Relaxed crystal structures

In2WO4 (Fd-3m), relaxed in r2SCAN:
{"group": "Fd-3m", "origin": 2, "cell": {"a": 10.132}, "sites": [["W", "8a", 0.125, 0.125, 0.125], ["In", "16d", 0.5, 0.5, 0.5], ["O", "32e", 0.2268, 0.2268, 0.2268]]}

PbIn2O4 (Fd-3m), relaxed in r2SCAN:
{"group": "Fd-3m", "origin": 2, "cell": {"a": 9.485}, "sites": [["Pb", "8a", 0.125, 0.125, 0.125], ["In", "16d", 0.5, 0.5, 0.5], ["O", "32e", 0.2687, 0.2687, 0.2687]]}

TlIn2O4 (Fd-3m), relaxed in r2SCAN:
{"group": "Fd-3m", "origin": 2, "cell": {"a": 9.403}, "sites": [["Tl", "8a", 0.125, 0.125, 0.125], ["In", "16d", 0.5, 0.5, 0.5], ["O", "32e", 0.2672, 0.2672, 0.2672]]}

In2SnO4 (Fd-3m), relaxed in r2SCAN:
{"group": "Fd-3m", "origin": 2, "cell": {"a": 9.397}, "sites": [["Sn", "8a", 0.125, 0.125, 0.125], ["In", "16d", 0.5, 0.5, 0.5], ["O", "32e", 0.2662, 0.2662, 0.2662]]}

NaIn2O4 (Fd-3m), relaxed in r2SCAN:
{"group": "Fd-3m", "origin": 2, "cell": {"a": 9.25}, "sites": [["Na", "8a", 0.125, 0.125, 0.125], ["In", "16d", 0.5, 0.5, 0.5], ["O", "32e", 0.2658, 0.2658, 0.2658]]}

In2SiO4 (Fd-3m), relaxed in r2SCAN:
{"group": "Fd-3m", "origin": 2, "cell": {"a": 8.919}, "sites": [["Si", "8a", 0.125, 0.125, 0.125], ["In", "16d", 0.5, 0.5, 0.5], ["O", "32e", 0.2319, 0.2319, 0.2319]]}

In3O4 (Fd-3m), relaxed in PBEsol:
{"group": "Fd-3m", "origin": 2, "cell": {"a": 9.261}, "sites": [["In", "8a", 0.125, 0.125, 0.125], ["In", "16d", 0.5, 0.5, 0.5], ["O", "32e", 0.2615, 0.2615, 0.2615]]}
